Relaxed structures: CuAu(101) on Mo2C(111) (ζ-Fe2N structure)

The metal film is strained to fit the substrate, and the learned potential PET-MAD placed it. DFT then relaxed the substrate's upper half and the film's two nearest planes, with the rest of the film rigid.

The strained film alone (44 Au and 44 Cu atoms), relaxed in r2SCAN+rVV10:
88
Lattice="-10.1912 6.9775 0 -10.868 -6.9775 0 0 0 27.7625" pbc="T T F"
Au -9.858 -5.885 15.581
Au -12.7 -5.252 15.58
Cu -7.805 -3.936 15.64
Cu -10.665 -3.308 15.637
Cu -13.499 -2.676 15.637
Au -5.839 -2.075 15.574
Cu -16.343 -2.036 15.639
Au -8.683 -1.448 15.578
Au -11.524 -0.815 15.576
Au -14.367 -0.176 15.577
Cu -3.806 -0.141 15.638
Au -17.204 0.467 15.576
Cu -6.648 0.498 15.638
Cu -9.482 1.128 15.638
Cu -12.327 1.758 15.636
Cu -15.168 2.4 15.638
Au -4.672 2.361 15.579
Au -7.512 2.998 15.577
Au -10.351 3.627 15.576
Au -13.192 4.258 15.581
Cu -8.304 5.574 15.639
Cu -11.152 6.203 15.638
Cu -11.379 -6.016 17.759
Au -9.331 -4.063 17.789
Au -12.174 -3.428 17.794
Au -15.013 -2.794 17.792
Cu -4.524 -2.844 17.762
Au -17.855 -2.162 17.793
Cu -7.356 -2.213 17.761
Cu -10.202 -1.579 17.761
Cu -13.041 -0.941 17.76
Au -2.478 -0.894 17.791
Cu -15.881 -0.31 17.76
Au -5.319 -0.254 17.792
Cu -18.722 0.324 17.761
Au -8.161 0.375 17.793
Au -11.001 1.009 17.79
Au -13.84 1.65 17.792
Cu -3.346 1.593 17.763
Cu -6.188 2.228 17.762
Au -16.681 2.278 17.794
Cu -9.029 2.862 17.761
Cu -11.862 3.497 17.763
Au -9.826 5.453 17.791
Au -9.84 -5.863 19.942
Au -12.681 -5.228 19.942
Cu -7.833 -3.96 19.942
Cu -10.674 -3.325 19.942
Cu -13.515 -2.691 19.942
Cu -16.356 -2.057 19.942
Au -5.826 -2.057 19.942
Au -8.667 -1.422 19.942
Au -11.508 -0.788 19.942
Au -14.349 -0.154 19.942
Cu -3.82 -0.154 19.942
Au -17.19 0.481 19.942
Cu -6.661 0.481 19.942
Cu -9.502 1.115 19.942
Cu -12.342 1.749 19.942
Cu -15.183 2.384 19.942
Au -4.654 2.384 19.942
Au -7.495 3.018 19.942
Au -10.336 3.652 19.942
Au -13.177 4.286 19.942
Cu -8.329 5.555 19.942
Cu -11.17 6.189 19.942
Cu -11.135 -5.072 22.158
Cu -13.976 -4.438 22.158
Au -6.288 -3.804 22.158
Au -9.129 -3.169 22.158
Au -11.97 -2.535 22.158
Au -14.81 -1.901 22.158
Cu -4.281 -1.901 22.158
Au -17.651 -1.266 22.158
Cu -7.122 -1.266 22.158
Cu -9.963 -0.632 22.158
Cu -12.804 0.002 22.158
Au -2.274 0.002 22.158
Cu -15.645 0.637 22.158
Au -5.115 0.637 22.158
Cu -18.486 1.271 22.158
Au -7.956 1.271 22.158
Au -10.797 1.905 22.158
Au -13.638 2.54 22.158
Cu -5.949 3.174 22.158
Cu -8.79 3.808 22.158
Cu -11.631 4.443 22.158
Au -9.624 6.345 22.158

The substrate's slab alone (36 C and 72 Mo atoms), relaxed in r2SCAN+rVV10:
108
Lattice="-10.1912 6.9775 0 -10.868 -6.9775 0 0 0 27.7625" pbc="T T F"
Mo -18.311 0.836 5.5
Mo -11.291 0.836 5.5
Mo -4.271 0.836 5.5
C -13.7 -4.876 6.064
C -15.313 -1.649 6.086
C -8.293 -1.649 6.086
Mo -15.505 0.463 6.064
Mo -8.486 0.463 6.064
Mo -1.466 0.463 6.064
C -16.871 2.102 6.064
C -9.851 2.102 6.064
C -11.465 5.328 6.086
Mo -13.281 -1.49 6.278
Mo -6.261 -1.49 6.278
Mo -9.433 5.487 6.278
Mo -17.339 -1.716 6.609
Mo -10.319 -1.716 6.609
Mo -3.3 -1.716 6.609
C -10.26 -3.76 6.891
Mo -15.2 -3.595 6.911
Mo -8.18 -3.595 6.911
C -13.432 3.217 6.891
C -6.412 3.217 6.891
Mo -11.352 3.382 6.911
C -18.816 -0.235 7.039
C -11.796 -0.235 7.039
C -4.777 -0.235 7.039
Mo -12.305 -3.834 7.264
Mo -15.476 3.144 7.264
Mo -8.456 3.144 7.264
Mo -10.14 -5.774 7.472
Mo -13.312 1.203 7.472
Mo -6.292 1.203 7.472
Mo -17.332 0.91 8.03
Mo -10.313 0.91 8.03
Mo -3.293 0.91 8.03
Mo -15.2 -0.946 8.271
Mo -8.18 -0.946 8.271
Mo -11.351 6.031 8.271
Mo -12.301 -1.238 8.809
Mo -5.282 -1.238 8.809
Mo -8.453 5.739 8.809
Mo -10.09 -3.169 9.06
Mo -13.262 3.809 9.06
Mo -6.242 3.809 9.06
C -10.583 -6.785 9.286
C -12.168 -3.296 9.286
C -5.149 -3.296 9.286
C -13.754 0.193 9.286
C -6.734 0.193 9.286
C -8.32 3.682 9.286
Mo -14.247 -3.429 9.51
Mo -7.227 -3.429 9.51
Mo -10.399 3.549 9.51
Mo -11.98 -5.312 9.885
Mo -15.151 1.665 9.885
Mo -8.131 1.665 9.885
C -15.7 -2.022 10.085
C -8.68 -2.022 10.085
C -17.248 1.529 10.08
C -10.228 1.529 10.08
C -3.208 1.529 10.08
C -11.852 4.955 10.085
Mo -9.148 -5.609 10.325
Mo -12.319 1.368 10.325
Mo -5.3 1.368 10.325
Mo -17.116 -0.535 10.541
Mo -10.096 -0.535 10.541
Mo -3.076 -0.535 10.541
Mo -14.241 -0.851 11.072
Mo -7.221 -0.851 11.072
Mo -10.393 6.127 11.072
Mo -12.102 -2.686 11.32
Mo -5.082 -2.686 11.32
Mo -8.254 4.292 11.32
Mo -16.125 -2.995 11.905
Mo -9.105 -2.995 11.905
Mo -12.277 3.983 11.905
Mo -17.125 2.05 12.104
Mo -10.106 2.05 12.104
Mo -3.086 2.05 12.104
C -17.64 -1.544 12.305
C -10.621 -1.544 12.305
C -3.601 -1.544 12.305
Mo -11.062 -5.164 12.452
C -8.979 -5.006 12.481
Mo -14.233 1.814 12.452
Mo -7.213 1.814 12.452
C -12.15 1.971 12.481
C -5.13 1.971 12.481
Mo -19.119 -0.074 12.751
Mo -12.099 -0.074 12.751
Mo -5.079 -0.074 12.751
Mo -16.155 -0.296 13.077
Mo -9.135 -0.296 13.077
Mo -2.116 -0.296 13.077
C -12.555 -3.866 13.289
Mo -13.936 -2.245 13.29
Mo -6.916 -2.245 13.29
C -14.127 -0.138 13.263
C -7.107 -0.138 13.263
C -15.726 3.112 13.289
C -8.706 3.112 13.289
Mo -10.088 4.732 13.29
C -10.278 6.84 13.263
Mo -11.117 -2.603 13.858
Mo -4.097 -2.603 13.858
Mo -7.269 4.374 13.858

The strained film alone (44 Au and 44 Cu atoms), relaxed in r2SCAN+rVV10:
88
Lattice="-10.1912 6.9775 0 -10.868 -6.9775 0 0 0 27.7625" pbc="T T F"
Au -10.797 -5.584 16.214
Au -13.638 -4.95 16.214
Au -3.943 -2.412 16.214
Au -6.784 -1.778 16.214
Au -9.625 -1.144 16.214
Au -12.466 -0.509 16.214
Au -15.307 0.125 16.214
Au -18.148 0.759 16.214
Au -5.611 2.662 16.214
Au -8.452 3.296 16.214
Au -11.293 3.931 16.214
Cu -8.822 -3.732 16.279
Cu -11.662 -3.098 16.279
Cu -14.503 -2.463 16.279
Cu -17.344 -1.829 16.279
Cu -1.967 -0.561 16.279
Cu -4.808 0.074 16.279
Cu -7.649 0.708 16.279
Cu -10.49 1.342 16.279
Cu -13.331 1.977 16.279
Cu -16.172 2.611 16.279
Cu -9.317 5.783 16.279
Cu -9.295 -5.481 18.39
Cu -12.136 -4.847 18.39
Au -7.295 -3.577 18.43
Au -10.136 -2.943 18.43
Au -12.977 -2.309 18.43
Au -15.818 -1.674 18.43
Cu -5.282 -1.675 18.39
Au -18.659 -1.04 18.43
Cu -8.123 -1.041 18.39
Cu -10.964 -0.407 18.39
Cu -13.804 0.228 18.39
Au -3.282 0.229 18.43
Cu -16.645 0.862 18.39
Au -6.122 0.863 18.43
Au -8.963 1.497 18.43
Au -11.804 2.132 18.43
Au -14.645 2.766 18.43
Cu -4.109 2.765 18.39
Cu -6.95 3.399 18.39
Cu -9.791 4.034 18.39
Cu -12.632 4.668 18.39
Au -10.632 6.572 18.43
Au -10.647 -4.829 20.577
Au -13.488 -4.195 20.577
Cu -5.799 -3.561 20.577
Cu -8.64 -2.926 20.577
Cu -11.481 -2.292 20.577
Cu -14.322 -1.658 20.577
Au -3.792 -1.658 20.577
Cu -17.163 -1.024 20.577
Au -6.633 -1.024 20.577
Cu -20.004 -0.389 20.577
Au -9.474 -0.389 20.577
Au -12.315 0.245 20.577
Cu -1.786 0.245 20.577
Au -15.156 0.879 20.577
Cu -4.627 0.879 20.577
Au -17.997 1.514 20.577
Cu -7.467 1.514 20.577
Cu -10.308 2.148 20.577
Cu -13.149 2.782 20.577
Au -5.461 3.417 20.577
Au -8.302 4.051 20.577
Au -11.143 4.685 20.577
Au -11.108 -6.576 22.793
Cu -9.101 -4.673 22.793
Cu -11.942 -4.039 22.793
Cu -14.783 -3.405 22.793
Au -7.095 -2.77 22.793
Au -9.936 -2.136 22.793
Au -12.776 -1.502 22.793
Au -15.617 -0.868 22.793
Cu -5.088 -0.867 22.793
Au -18.458 -0.233 22.793
Cu -7.929 -0.233 22.793
Cu -10.77 0.401 22.793
Cu -13.611 1.035 22.793
Au -3.081 1.035 22.793
Cu -16.452 1.67 22.793
Au -5.922 1.67 22.793
Au -8.763 2.304 22.793
Au -11.604 2.938 22.793
Au -14.445 3.573 22.793
Cu -6.756 4.207 22.793
Cu -9.597 4.841 22.793
Cu -12.438 5.476 22.793
